Relaxed structures from a DFT study of a proton bound to O at the head-to-tail 90° domain wall on (101) in tetragonal PbTiO3

They can include metastable forms and reference structures, such as a clean host or a free molecule. Learned potentials proposed many of the starting structures, and made any amorphous part.

The defect with the wall at one place (HO156Pb52Ti52, charge +1), relaxed in r2SCAN+rVV10:
261
Lattice="5.7218 7.7498 0 -5.7218 7.7498 0 3.3436 -0.0001 37.0891" pbc="T T T"
O -4.199 5.811 0.415
O 1.522 5.811 0.415
O -4.199 9.686 0.415
O 1.522 9.686 0.415
O -1.331 1.936 0.475
O -1.331 5.811 0.474
O -1.331 9.686 0.474
O -1.331 13.561 0.475
O 0.116 3.874 1.84
O 0.116 7.749 1.84
O 5.838 7.749 1.84
O 0.116 11.624 1.84
Ti -0.071 1.936 2.097
Ti -0.07 5.811 2.097
Ti -0.07 9.686 2.097
Ti -0.071 13.561 2.097
Pb 2.697 3.873 2.225
Pb -3.024 7.749 2.225
Pb 2.698 7.749 2.225
Pb 2.697 11.624 2.225
O 1.464 1.936 3.276
O -1.395 5.811 3.289
O 1.464 5.811 3.275
O 4.326 5.811 3.289
O -1.395 9.686 3.289
O 1.464 9.686 3.275
O 4.326 9.686 3.289
O 1.464 13.561 3.276
O 2.775 3.873 4.694
O -2.947 7.749 4.694
O 2.775 7.749 4.694
O 2.775 11.624 4.694
Ti -3.203 5.811 4.958
Ti 2.52 5.811 4.958
Ti -3.202 9.686 4.958
Ti 2.52 9.686 4.958
Pb -0.458 3.873 5.062
Pb -0.457 7.749 5.06
Pb 5.264 7.749 5.063
Pb -0.458 11.624 5.062
O 1.212 1.936 6.141
O -1.642 5.811 6.132
O 1.211 5.811 6.139
O 4.08 5.811 6.133
O -1.642 9.686 6.132
O 1.211 9.687 6.139
O 4.08 9.686 6.133
O 1.212 13.561 6.141
O -0.343 3.874 7.561
O -0.342 7.748 7.559
O 5.378 7.748 7.562
O -0.343 11.623 7.561
Ti -0.608 1.937 7.812
Ti -0.607 5.812 7.809
Ti -0.607 9.685 7.809
Ti -0.608 13.56 7.812
Pb 2.131 3.871 7.922
Pb -3.591 7.748 7.926
Pb 2.132 7.748 7.92
Pb 2.131 11.626 7.922
O 0.961 1.936 8.992
O -1.911 5.811 8.999
O 0.964 5.811 8.986
O 3.81 5.811 9
O -1.911 9.685 8.999
O 0.964 9.686 8.986
O 3.81 9.686 9
O 0.962 13.561 8.992
O 2.257 3.872 10.417
O -3.47 7.748 10.422
O 2.264 7.748 10.414
O 2.257 11.625 10.416
Ti 1.997 1.935 10.674
Ti 2.004 5.809 10.663
Ti 2.004 9.687 10.663
Ti 1.997 13.561 10.674
Pb -0.984 3.89 10.755
Pb -0.987 7.748 10.766
Pb 4.734 7.748 10.757
Pb -0.984 11.607 10.755
O -2.155 5.809 11.843
O 0.69 5.815 11.847
O 3.576 5.81 11.839
O -2.155 9.688 11.843
O 0.69 9.682 11.847
O 3.576 9.687 11.839
O 0.682 1.938 11.862
O 0.682 13.558 11.862
O -0.831 3.878 13.258
O -0.84 7.748 13.255
O 4.89 7.748 13.284
O -0.832 11.618 13.258
Ti -1.036 5.813 13.518
Ti 4.708 5.792 13.482
Ti -1.037 9.683 13.518
Ti 4.708 9.704 13.483
Pb 1.722 3.865 13.608
Pb -4.004 7.748 13.612
Pb 1.682 7.748 13.578
Pb 1.722 11.631 13.608
O 0.502 1.941 14.67
O -2.374 5.804 14.714
O 0.498 5.822 14.675
O 3.376 5.822 14.716
O -2.374 9.693 14.714
O 0.498 9.675 14.675
O 3.375 9.675 14.716
O 0.502 13.556 14.67
O 1.855 3.879 16.07
O -3.846 7.748 16.081
O 1.929 7.748 16.056
Pb 4.502 7.747 16.143
O 1.855 11.618 16.07
Ti 1.903 5.783 16.34
Ti 1.903 9.713 16.34
Ti 1.888 1.914 16.354
Pb -0.935 3.877 16.412
Pb -0.952 7.748 16.424
Pb -0.934 11.618 16.412
Ti 1.888 13.582 16.353
O 0.445 1.963 17.54
O -2.42 5.811 17.508
O 0.434 5.826 17.516
O 3.312 5.815 17.496
O -2.42 9.686 17.507
O 0.434 9.671 17.516
O 3.312 9.682 17.496
O 0.445 13.534 17.54
H 5.761 7.749 18.286
O -0.924 3.906 18.922
O -0.92 7.748 18.912
O 4.989 7.748 18.876
O -0.924 11.591 18.922
Ti 5.033 5.691 19.201
Ti -0.671 5.83 19.183
Ti -0.671 9.667 19.183
Ti 5.033 9.806 19.201
Pb 2.265 3.831 19.305
Pb 2.219 7.748 19.316
Pb 2.265 11.666 19.305
Pb -3.344 7.748 19.355
O 0.651 5.831 20.349
O 3.516 5.882 20.335
O 3.516 9.614 20.336
O 0.651 9.665 20.349
O 0.635 2.014 20.368
O -2.227 5.826 20.36
O -2.227 9.671 20.36
O 0.635 13.482 20.368
O 2.219 3.89 21.761
O -3.547 7.748 21.787
O 2.16 7.748 21.773
O 2.219 11.607 21.761
Ti 2.425 1.945 22.068
Ti 2.43 5.817 22.055
Ti 2.43 9.68 22.055
Ti 2.425 13.552 22.068
Pb -0.324 3.882 22.208
Pb -0.323 7.748 22.209
Pb 5.402 7.748 22.182
Pb -0.324 11.614 22.208
O 0.874 1.957 23.221
O -1.981 5.81 23.234
O 0.878 5.807 23.225
O 3.751 5.823 23.216
O -1.981 9.687 23.234
O 0.878 9.69 23.225
O 3.751 9.673 23.216
O 0.874 13.54 23.221
O -0.43 7.748 24.648
O 5.301 7.748 24.63
O -0.439 3.874 24.651
O -0.439 11.623 24.651
Ti -0.192 5.81 24.934
Ti 5.529 5.813 24.928
Ti -0.192 9.686 24.934
Ti 5.529 9.684 24.928
Pb 2.779 3.873 25.062
Pb -2.944 7.748 25.061
Pb 2.779 7.748 25.057
Pb 2.779 11.624 25.062
O 1.123 1.936 26.095
O -1.75 5.814 26.092
O 1.123 5.81 26.1
O 3.972 5.819 26.087
O -1.75 9.683 26.092
O 1.123 9.686 26.1
O 3.972 9.678 26.087
O 1.123 13.561 26.095
O 2.667 3.874 27.511
O -3.059 7.748 27.516
O 2.661 7.748 27.514
O 2.667 11.623 27.511
Ti 2.907 1.936 27.794
Ti 2.905 5.812 27.792
Ti 2.905 9.685 27.792
Ti 2.907 13.561 27.794
Pb 0.158 3.873 27.922
Pb 0.158 7.748 27.923
Pb 5.88 7.748 27.923
Pb 0.158 11.624 27.922
O 1.347 1.938 28.956
O -1.501 5.811 28.965
O 1.347 5.81 28.957
O 4.22 5.812 28.962
O -1.501 9.686 28.965
O 1.347 9.687 28.957
O 4.22 9.685 28.962
O 1.347 13.559 28.956
O 0.038 3.873 30.38
O 0.04 7.748 30.38
O 5.762 7.748 30.378
O 0.038 11.624 30.38
Ti 0.283 5.811 30.656
Ti 6.005 5.811 30.656
Ti 0.283 9.686 30.656
Ti 6.005 9.686 30.656
Pb 3.26 3.874 30.779
Pb -2.462 7.749 30.779
Pb 3.26 7.749 30.778
Pb 3.26 11.623 30.779
O 1.597 1.936 31.828
O -1.279 5.811 31.821
O 1.597 5.811 31.828
O 4.442 5.812 31.82
O -1.279 9.686 31.821
O 1.597 9.686 31.828
O 4.442 9.685 31.82
O 1.597 13.561 31.828
O 3.132 3.874 33.243
O -2.591 7.748 33.244
O 3.131 7.749 33.243
O 3.132 11.623 33.243
Ti 3.368 1.936 33.515
Ti 3.367 5.811 33.515
Ti 3.367 9.686 33.515
Ti 3.368 13.561 33.515
Pb 0.631 3.874 33.629
Pb 0.631 7.749 33.629
Pb 6.353 7.749 33.629
Pb 0.631 11.623 33.629
O 1.807 1.936 34.678
O -1.038 5.811 34.695
O 1.807 5.811 34.678
O 4.683 5.811 34.695
O -1.038 9.686 34.695
O 1.807 9.686 34.678
O 4.683 9.686 34.695
O 1.807 13.561 34.678
O 0.478 3.874 36.088
O 0.479 7.749 36.088
O 6.2 7.748 36.087
O 0.478 11.623 36.088
Ti 0.657 5.811 36.369
Ti 6.379 5.811 36.369
Ti 0.657 9.686 36.369
Ti 6.379 9.686 36.369
Pb 3.638 3.874 36.455
Pb -2.083 7.749 36.455
Pb 3.638 7.749 36.455
Pb 3.638 11.623 36.455

The defect with the wall at one place (HO156Pb52Ti52, charge +1), relaxed in r2SCAN+rVV10:
261
Lattice="5.7218 7.7498 0 -5.7218 7.7498 0 3.1135 -0.0001 37.0891" pbc="T T T"
O 1.306 1.936 0.416
O 1.306 5.811 0.416
O 1.306 9.686 0.416
O 1.307 13.561 0.416
O -1.546 5.811 0.475
O 4.176 5.811 0.475
O -1.546 9.686 0.475
O 4.176 9.686 0.475
O -0.095 3.874 1.84
O -0.095 7.749 1.84
O 5.627 7.749 1.84
O -0.095 11.624 1.84
Ti -0.282 1.936 2.094
Ti -0.282 5.811 2.094
Ti -0.282 9.686 2.094
Ti -0.282 13.561 2.094
Pb 2.483 3.873 2.22
Pb -3.239 7.748 2.22
Pb 2.483 7.749 2.22
Pb 2.483 11.624 2.22
O 1.255 1.936 3.274
O -1.605 5.811 3.288
O 1.256 5.811 3.273
O 4.117 5.811 3.288
O -1.604 9.686 3.288
O 1.256 9.686 3.273
O 4.117 9.686 3.288
O 1.256 13.561 3.274
O 2.574 3.874 4.691
O -3.148 7.749 4.69
O 2.573 7.749 4.69
O 2.573 11.624 4.69
Ti -3.402 5.812 4.951
Ti 2.32 5.811 4.951
Ti -3.402 9.686 4.951
Ti 2.32 9.687 4.951
Pb -0.657 3.874 5.053
Pb -0.657 7.749 5.052
Pb 5.064 7.749 5.055
Pb -0.657 11.624 5.054
O 1.015 1.936 6.137
O -1.839 5.811 6.126
O 1.014 5.811 6.135
O 3.883 5.812 6.126
O -1.839 9.686 6.126
O 1.014 9.687 6.135
O 3.883 9.686 6.127
O 1.015 13.561 6.137
O -0.533 3.874 7.552
O -0.533 7.749 7.551
O 5.188 7.749 7.554
O -0.534 11.624 7.552
Ti -0.797 5.812 7.798
Ti 4.924 5.811 7.8
Ti -0.797 9.686 7.798
Ti 4.924 9.687 7.801
Pb 1.942 3.871 7.912
Pb -3.781 7.749 7.916
Pb 1.943 7.749 7.91
Pb 1.942 11.627 7.912
O 0.772 1.937 8.982
O -2.098 5.812 8.991
O 0.775 5.81 8.977
O 3.622 5.812 8.991
O -2.097 9.686 8.991
O 0.775 9.687 8.977
O 3.622 9.687 8.991
O 0.772 13.561 8.982
O 2.071 3.873 10.408
O -3.657 7.749 10.41
O 2.074 7.749 10.403
O 2.071 11.625 10.408
Ti 1.802 1.936 10.661
Pb -1.178 3.885 10.745
Ti 1.808 5.81 10.651
Pb 4.542 7.749 10.745
Ti 1.808 9.687 10.651
Pb -1.178 11.612 10.744
Ti 1.802 13.561 10.661
Pb -1.183 7.749 10.751
O -2.345 5.812 11.831
O 0.501 5.813 11.838
O 3.384 5.814 11.827
O -2.345 9.685 11.831
O 0.501 9.684 11.838
O 3.384 9.684 11.827
O 0.494 1.938 11.85
O 0.494 13.56 11.85
O -1.038 3.875 13.252
O -1.037 7.749 13.257
O 4.693 7.749 13.273
O -1.038 11.622 13.252
Ti -1.274 5.811 13.502
Ti 4.462 5.8 13.477
Ti -1.274 9.686 13.502
Ti 4.462 9.697 13.477
Pb 1.461 3.872 13.609
Pb -4.26 7.748 13.61
Pb 1.428 7.748 13.577
Pb 1.461 11.624 13.609
O 0.288 1.945 14.676
O -2.586 5.808 14.701
O 0.283 5.808 14.676
O 3.148 5.821 14.694
O -2.586 9.689 14.701
O 0.283 9.69 14.676
O 3.148 9.676 14.694
O 0.288 13.553 14.676
O 1.615 3.876 16.086
O -4.12 7.748 16.086
O 1.624 7.749 16.059
O 1.615 11.621 16.085
Pb 4.057 7.746 16.191
Ti 1.438 1.925 16.366
Pb 4.185 3.859 16.398
Ti 1.452 5.793 16.363
Pb -1.53 7.748 16.405
Ti 1.452 9.703 16.363
Pb 4.184 11.635 16.398
Ti 1.438 13.571 16.366
O -2.776 5.815 17.498
O 0.072 5.819 17.548
O 2.947 5.823 17.495
O -2.775 9.683 17.498
O 0.072 9.679 17.549
O 2.947 9.675 17.496
O 0.08 1.943 17.566
O 0.079 13.554 17.566
H 5.343 7.749 18.32
O 4.368 3.843 18.928
O -1.342 7.748 18.925
O 4.56 7.749 18.894
O 4.368 11.654 18.928
Ti 4.578 5.686 19.202
Ti -1.115 5.83 19.179
Ti -1.115 9.666 19.179
Ti 4.577 9.81 19.202
Pb 1.81 3.83 19.319
Pb 1.774 7.746 19.315
Pb 1.809 11.664 19.319
Pb -3.777 7.748 19.365
O 3.071 5.879 20.341
O 3.071 9.618 20.341
O 3.053 1.922 20.363
O 5.906 5.728 20.375
O 0.203 5.827 20.357
O 0.203 9.671 20.358
O 5.906 9.769 20.375
O 3.053 13.575 20.363
O 1.774 3.889 21.766
O 1.715 7.748 21.775
O 7.451 7.748 21.788
O 1.774 11.607 21.766
Ti 1.982 1.945 22.072
Ti 1.985 5.818 22.061
Ti 1.985 9.678 22.061
Ti 1.982 13.551 22.071
Pb -0.765 3.881 22.206
Pb -0.764 7.747 22.207
Pb 4.963 7.748 22.177
Pb -0.765 11.613 22.206
O 3.296 1.936 23.238
O 0.435 5.807 23.231
O 3.305 5.824 23.222
O 6.152 5.791 23.225
O 0.435 9.689 23.231
O 3.305 9.672 23.221
O 6.152 9.706 23.225
O 3.296 13.56 23.238
O 4.856 7.748 24.634
O 4.837 3.873 24.657
O -0.875 7.748 24.652
O 4.837 11.624 24.657
Ti -0.636 5.81 24.937
Ti 5.085 5.812 24.93
Ti -0.636 9.686 24.937
Ti 5.085 9.684 24.93
Pb 2.336 3.873 25.064
Pb -3.387 7.748 25.063
Pb 2.337 7.748 25.058
Pb 2.336 11.623 25.064
O 3.526 1.933 26.097
O 0.677 5.81 26.105
O 3.526 5.819 26.091
O 6.399 5.811 26.099
O 0.678 9.686 26.105
O 3.526 9.677 26.091
O 6.399 9.685 26.099
O 3.526 13.564 26.097
O 2.221 3.874 27.515
O 2.215 7.748 27.519
O 7.938 7.748 27.521
O 2.221 11.623 27.515
Ti 2.462 1.935 27.797
Ti 2.461 5.812 27.795
Ti 2.46 9.685 27.795
Ti 2.462 13.561 27.797
Pb -0.286 3.873 27.923
Pb -0.286 7.748 27.924
Pb 5.435 7.748 27.923
Pb -0.287 11.624 27.923
O 3.775 1.936 28.969
O 0.902 5.809 28.961
O 3.774 5.812 28.966
O 6.623 5.808 28.96
O 0.902 9.687 28.961
O 3.774 9.685 28.966
O 6.623 9.688 28.96
O 3.774 13.56 28.969
O 5.312 3.874 30.385
O -0.408 7.748 30.384
O 5.315 7.748 30.382
O 5.312 11.623 30.384
Ti -0.163 5.81 30.658
Ti 5.558 5.811 30.657
Ti -0.164 9.686 30.658
Ti 5.558 9.686 30.657
Pb 2.814 3.874 30.779
Pb -2.908 7.748 30.779
Pb 2.814 7.749 30.778
Pb 2.814 11.623 30.779
O 3.995 1.935 31.824
O 1.149 5.81 31.831
O 3.995 5.812 31.823
O 6.871 5.811 31.831
O 1.149 9.686 31.832
O 3.995 9.685 31.823
O 6.871 9.686 31.831
O 3.995 13.561 31.824
O 2.684 3.874 33.246
O 2.683 7.748 33.247
O 8.405 7.748 33.247
O 2.683 11.623 33.246
Ti 2.92 1.936 33.516
Ti 2.92 5.811 33.516
Ti 2.919 9.686 33.516
Ti 2.92 13.561 33.516
Pb 0.183 3.873 33.628
Pb 0.183 7.748 33.628
Pb 5.905 7.748 33.628
Pb 0.183 11.623 33.628
O 4.236 1.936 34.697
O 1.36 5.811 34.68
O 4.236 5.811 34.697
O 7.081 5.811 34.68
O 1.36 9.686 34.68
O 4.236 9.686 34.697
O 7.082 9.686 34.68
O 4.236 13.56 34.697
O 5.754 3.873 36.09
O 0.032 7.748 36.09
O 5.754 7.748 36.09
O 5.754 11.623 36.09
Ti 0.21 5.811 36.369
Ti 5.931 5.811 36.369
Ti 0.21 9.686 36.369
Ti 5.931 9.686 36.369
Pb 3.189 3.873 36.453
Pb -2.533 7.748 36.453
Pb 3.189 7.749 36.453
Pb 3.189 11.624 36.453

The defect with the wall at one place (HO156Pb52Ti52, charge +1), relaxed in r2SCAN+rVV10:
261
Lattice="5.7218 7.7498 0 -5.7218 7.7498 0 2.8701 -0.0001 37.0891" pbc="T T T"
O 1.317 1.936 0.412
O 1.317 5.811 0.412
O 1.317 9.686 0.412
O 1.317 13.561 0.412
O -1.534 5.811 0.47
O 4.188 5.811 0.47
O -1.534 9.686 0.469
O 4.188 9.686 0.47
O -0.083 3.873 1.836
O -0.083 7.748 1.836
O 5.639 7.748 1.836
O -0.083 11.623 1.836
Ti -0.27 1.936 2.092
Ti -0.27 5.811 2.092
Ti -0.27 9.686 2.092
Ti -0.27 13.561 2.092
Pb 2.495 3.873 2.219
Pb -3.227 7.748 2.219
Pb 2.495 7.749 2.219
Pb 2.495 11.624 2.219
O 1.267 1.936 3.271
O -1.593 5.811 3.284
O 1.267 5.811 3.271
O 4.129 5.811 3.284
O -1.593 9.686 3.284
O 1.268 9.686 3.271
O 4.129 9.686 3.284
O 1.267 13.561 3.271
O 2.587 3.873 4.688
O -3.135 7.748 4.687
O 2.587 7.748 4.687
O 2.587 11.624 4.688
Ti -3.387 5.811 4.95
Ti 2.335 5.811 4.95
Ti -3.387 9.686 4.95
Ti 2.335 9.686 4.95
Pb -0.643 3.873 5.054
Pb -0.642 7.748 5.053
Pb 5.079 7.749 5.055
Pb -0.642 11.624 5.054
O 1.029 1.936 6.135
O -1.824 5.811 6.124
O 1.029 5.811 6.134
O 3.897 5.811 6.125
O -1.824 9.686 6.124
O 1.029 9.686 6.134
O 3.897 9.686 6.125
O 1.029 13.561 6.135
O -0.515 7.748 7.55
O -0.516 3.874 7.55
O 5.206 7.748 7.551
O -0.516 11.623 7.55
Ti -0.779 1.936 7.8
Ti -0.779 5.811 7.798
Ti -0.779 9.685 7.798
Ti -0.779 13.56 7.8
Pb 1.962 3.871 7.914
Pb -3.761 7.748 7.917
Pb 1.963 7.748 7.912
Pb 1.962 11.625 7.914
O 0.791 1.936 8.982
O -2.079 5.812 8.989
O 0.792 5.81 8.98
O 3.641 5.811 8.989
O -2.079 9.685 8.989
O 0.792 9.687 8.98
O 3.641 9.686 8.989
O 0.791 13.56 8.982
O 2.096 3.872 10.408
O -3.63 7.748 10.409
O 2.098 7.748 10.405
O 2.096 11.624 10.408
Ti 1.827 1.936 10.66
Pb -1.153 3.881 10.75
Ti 1.831 5.81 10.653
Pb 4.568 7.748 10.749
Ti 1.831 9.686 10.653
Pb -1.153 11.615 10.75
Ti 1.827 13.561 10.66
Pb -1.158 7.748 10.754
O -2.316 5.812 11.83
O 0.532 5.813 11.847
O 3.411 5.812 11.825
O -2.316 9.685 11.83
O 0.531 9.684 11.847
O 3.41 9.684 11.825
O 0.526 1.937 11.853
O 0.526 13.559 11.853
O -1.012 3.873 13.256
O -1.011 7.748 13.262
O 4.715 7.748 13.269
O -1.012 11.623 13.255
Ti -1.267 5.809 13.503
Ti 4.465 5.803 13.484
Ti -1.267 9.688 13.503
Ti 4.464 9.693 13.484
Pb 1.46 3.872 13.624
Pb -4.258 7.748 13.621
Pb 1.432 7.748 13.595
Pb 1.46 11.624 13.623
O 0.299 1.941 14.691
O -2.571 5.806 14.695
O 0.296 5.804 14.694
O 3.157 5.819 14.689
O -2.571 9.69 14.695
O 0.296 9.692 14.693
O 3.157 9.678 14.689
O 0.299 13.556 14.69
O 1.601 3.873 16.118
O -4.125 7.748 16.104
O 1.599 7.748 16.091
O 1.601 11.623 16.117
Pb 3.986 7.748 16.24
Ti 1.356 1.923 16.39
Pb 4.075 3.863 16.411
Ti 1.364 5.797 16.392
Pb -1.631 7.748 16.417
Ti 1.365 9.699 16.391
Pb 4.075 11.633 16.411
Ti 1.356 13.573 16.39
O -2.801 5.82 17.522
O 2.922 5.823 17.518
O -2.801 9.676 17.522
O 2.921 9.674 17.518
O 0.038 1.929 17.587
O 0.034 5.821 17.583
O 0.033 9.675 17.582
O 0.038 13.568 17.586
H 5.236 7.751 18.382
O 4.28 3.85 18.931
O -1.442 7.748 18.946
O 4.415 7.749 18.899
O 4.279 11.647 18.931
Ti 4.312 5.697 19.202
Ti -1.362 5.819 19.187
Ti -1.363 9.678 19.186
Ti 4.312 9.8 19.203
Pb 1.454 3.817 19.329
Pb 1.44 7.75 19.323
Pb 1.452 11.68 19.329
Pb -3.997 7.747 19.39
O 2.876 1.919 20.375
O 5.722 5.742 20.36
O 0.025 5.81 20.354
O 2.885 5.868 20.364
O 2.885 9.629 20.365
O 0.025 9.687 20.353
O 5.722 9.755 20.36
O 2.876 13.577 20.376
O 1.538 3.883 21.76
O 1.48 7.749 21.768
O 7.226 7.748 21.776
O 1.538 11.614 21.76
Ti 1.709 1.948 22.07
Ti 1.712 5.817 22.055
Ti 1.712 9.681 22.055
Ti 1.709 13.549 22.071
Pb -1.057 3.875 22.199
Pb -1.045 7.748 22.205
Pb 4.685 7.748 22.156
Pb -1.058 11.621 22.199
O 3.037 1.939 23.233
O 0.177 5.805 23.223
O 3.044 5.821 23.215
O 5.899 5.798 23.22
O 0.177 9.692 23.223
O 3.044 9.675 23.216
O 5.899 9.699 23.219
O 3.038 13.558 23.233
O 4.579 3.875 24.643
O -1.134 7.748 24.64
O 4.592 7.748 24.624
O 4.578 11.622 24.643
Ti -0.901 5.809 24.928
Ti 4.819 5.816 24.924
Ti -0.901 9.688 24.928
Ti 4.819 9.681 24.924
Pb 2.071 7.748 25.049
Pb 2.069 3.875 25.058
Pb -3.653 7.749 25.058
Pb 2.069 11.622 25.058
O 3.267 1.934 26.088
O 0.416 5.809 26.094
O 3.266 5.818 26.083
O 6.137 5.813 26.09
O 0.416 9.688 26.094
O 3.266 9.679 26.083
O 6.137 9.684 26.09
O 3.267 13.563 26.088
O 1.964 3.874 27.507
O 1.959 7.748 27.51
O 7.684 7.748 27.512
O 1.964 11.623 27.507
Ti 2.208 1.936 27.791
Ti 2.205 5.812 27.789
Ti 2.205 9.684 27.789
Ti 2.208 13.561 27.791
Pb -0.542 3.872 27.918
Pb -0.542 7.748 27.917
Pb 5.181 7.749 27.918
Pb -0.542 11.624 27.918
O 3.521 1.937 28.961
O 0.647 5.809 28.952
O 3.52 5.812 28.958
O 6.369 5.809 28.952
O 0.647 9.687 28.952
O 3.52 9.685 28.958
O 6.369 9.688 28.952
O 3.521 13.56 28.961
O 5.065 3.874 30.377
O -0.656 7.748 30.376
O 5.067 7.748 30.376
O 5.065 11.623 30.377
Ti -0.41 5.811 30.652
Ti 5.312 5.811 30.652
Ti -0.41 9.686 30.652
Ti 5.312 9.686 30.652
Pb 2.567 3.874 30.775
Pb -3.155 7.748 30.775
Pb 2.567 7.749 30.775
Pb 2.567 11.623 30.774
O 3.75 1.936 31.817
O 0.904 5.811 31.823
O 3.75 5.812 31.816
O 6.626 5.811 31.823
O 0.904 9.686 31.823
O 3.75 9.685 31.816
O 6.626 9.686 31.824
O 3.75 13.561 31.817
O 2.444 3.874 33.24
O 2.443 7.748 33.24
O 8.166 7.748 33.24
O 2.444 11.623 33.24
Ti 2.681 1.936 33.512
Ti 2.681 5.811 33.512
Ti 2.681 9.686 33.512
Ti 2.681 13.561 33.512
Pb -0.056 3.874 33.625
Pb -0.056 7.748 33.625
Pb 5.665 7.749 33.625
Pb -0.056 11.623 33.625
O 3.999 1.936 34.691
O 1.122 5.811 34.674
O 3.999 5.811 34.69
O 6.844 5.811 34.674
O 1.122 9.686 34.674
O 3.999 9.686 34.69
O 6.844 9.686 34.674
O 3.999 13.561 34.69
O 5.521 3.874 36.084
O -0.201 7.748 36.084
O 5.521 7.748 36.084
O 5.521 11.623 36.085
Ti -0.024 5.811 36.366
Ti 5.698 5.811 36.366
Ti -0.024 9.686 36.366
Ti 5.698 9.686 36.366
Pb 2.954 3.873 36.451
Pb -2.768 7.748 36.451
Pb 2.954 7.749 36.451
Pb 2.954 11.623 36.451
